Relaxed structures: Im-3m Na(100) on Pnma Ru2Si(001)

5 cells of Na(100) on 4 of Ru2Si(001), with [001] along [010]; the film is strained by +0.6% and −4.3% in the plane and +3.0% along its normal. The learned potential PET-MAD placed the film on the substrate, for up to three pairs of terminations. DFT then relaxed up to 6 Å on each side of the interface, with the rest of the substrate held and the rest of the film rigid, and the same atoms of each slab alone.

The interface (Na30Ru64Si32), relaxed in r2SCAN+rVV10:
126
Lattice="4.0035 0 0 0 21.0415 0 0 0 40.32" pbc="T T F"
Ru 3.002 4.013 7.421
Ru 3.002 9.274 7.421
Ru 3.002 14.534 7.421
Ru 3.002 19.794 7.421
Si 3 1.542 7.534
Si 3 6.802 7.534
Si 3 12.062 7.534
Si 3 17.323 7.534
Ru 1.004 5.18 8.197
Ru 1.004 10.441 8.197
Ru 1.004 15.701 8.197
Ru 1.004 20.961 8.197
Ru 0.998 2.482 8.694
Ru 0.998 7.742 8.694
Ru 0.998 13.003 8.694
Ru 0.998 18.263 8.694
Si 3.002 3.625 9.699
Si 3.002 8.885 9.699
Si 3.002 14.145 9.699
Si 3.002 19.406 9.699
Ru 3.002 0.874 9.876
Ru 3.002 6.134 9.876
Ru 3.002 11.395 9.876
Ru 3.002 16.655 9.876
Ru 1.001 4.379 10.756
Ru 1.001 9.64 10.756
Ru 1.001 14.9 10.756
Ru 1.001 20.16 10.756
Si 1.001 1.576 11.048
Si 1.001 6.836 11.048
Si 1.001 12.096 11.048
Si 1.001 17.357 11.048
Ru 3.001 2.708 11.924
Ru 3.001 7.969 11.924
Ru 3.001 13.229 11.924
Ru 3.001 18.489 11.924
Ru 3.003 0.074 12.451
Ru 3.003 5.334 12.451
Ru 3.003 10.595 12.451
Ru 3.003 15.855 12.451
Si 1.001 4.206 13.298
Si 1.001 9.467 13.298
Si 1.001 14.727 13.298
Si 1.001 19.987 13.298
Ru 1.001 1.753 13.537
Ru 1.001 7.013 13.537
Ru 1.001 12.274 13.537
Ru 1.001 17.534 13.537
Ru 3.003 3.508 14.504
Ru 3.003 8.768 14.504
Ru 3.003 14.028 14.504
Ru 3.003 19.289 14.504
Si 3.003 1.054 14.742
Si 3.003 6.314 14.742
Si 3.003 11.575 14.742
Si 3.003 16.835 14.742
Ru 1.001 5.186 15.589
Ru 1.001 10.447 15.589
Ru 1.001 15.707 15.589
Ru 1.001 20.967 15.589
Ru 1.001 2.563 16.116
Ru 1.001 7.819 16.121
Ru 1.001 13.084 16.115
Ru 1.001 18.343 16.115
Si 3.002 3.642 17.02
Si 3.002 8.926 17.001
Si 3.002 14.177 17.011
Si 3.002 19.444 17.009
Ru 3.002 0.852 17.293
Ru 3.002 6.093 17.276
Ru 3.002 11.37 17.276
Ru 3.002 16.619 17.279
Ru 1.001 4.396 18.196
Ru 1.001 9.67 18.171
Ru 1.001 14.916 18.187
Ru 1.001 20.178 18.184
Si 1.001 1.656 18.345
Si 1.001 17.416 18.341
Si 1.001 6.893 18.355
Si 1.001 12.165 18.351
Ru 3.002 7.997 19.307
Ru 3.002 13.252 19.325
Ru 3.002 18.508 19.326
Ru 3.002 2.745 19.36
Ru 3.002 0.008 19.85
Ru 3.002 5.298 19.824
Ru 3.002 10.561 19.851
Ru 3.002 15.799 19.86
Si 1.001 9.007 20.445
Si 1.001 3.744 20.519
Si 1.001 14.246 20.485
Si 1.001 19.479 20.482
Ru 1.001 1.144 20.662
Ru 1.001 6.512 20.723
Ru 1.001 11.727 20.711
Ru 1.001 16.959 20.689
Na 3.002 2.172 22.426
Na 3.002 8.473 22.404
Na 3.002 13.232 22.41
Na 3.002 18.263 22.423
Na 3.002 5.202 22.776
Na 1 20.69 23.466
Na 0.999 15.732 23.555
Na 0.999 10.938 23.764
Na 1 7.133 24.784
Na 1 3.087 25.034
Na 3 13.563 26.249
Na 2.999 17.783 26.223
Na 3.001 0.558 26.476
Na 3 9.495 26.542
Na 3.001 5.171 26.852
Na 0.998 3.004 28.748
Na 0.998 7.213 28.748
Na 0.998 11.421 28.748
Na 0.998 15.629 28.748
Na 0.998 19.837 28.748
Na 2.99 0.889 30.888
Na 2.99 5.097 30.888
Na 2.99 9.306 30.888
Na 2.99 13.514 30.888
Na 2.99 17.722 30.888
Na 0.99 2.996 33.059
Na 0.99 7.205 33.059
Na 0.99 11.413 33.059
Na 0.99 15.621 33.059
Na 0.99 19.829 33.059

The strained slab of Im-3m Na(100) alone (Na30), relaxed in r2SCAN+rVV10:
30
Lattice="4.0035 0 0 0 21.0415 0 0 0 24" pbc="T T F"
Na 3 0.889 6.598
Na 3 5.097 6.598
Na 3 9.305 6.598
Na 3 13.514 6.598
Na 3 17.722 6.598
Na 0.996 2.994 8.824
Na 0.996 7.202 8.824
Na 0.996 11.411 8.824
Na 0.996 15.619 8.824
Na 0.996 19.827 8.824
Na 2.999 0.891 10.956
Na 2.999 5.099 10.956
Na 2.999 9.307 10.956
Na 2.999 13.516 10.956
Na 2.999 17.724 10.956
Na 1 2.997 13.091
Na 1 7.206 13.091
Na 1 11.414 13.091
Na 1 15.622 13.091
Na 1 19.83 13.091
Na 2.993 0.882 15.23
Na 2.993 5.09 15.23
Na 2.993 9.299 15.23
Na 2.993 13.507 15.23
Na 2.993 17.715 15.23
Na 0.992 2.989 17.402
Na 0.992 7.198 17.402
Na 0.992 11.406 17.402
Na 0.992 15.614 17.402
Na 0.992 19.822 17.402
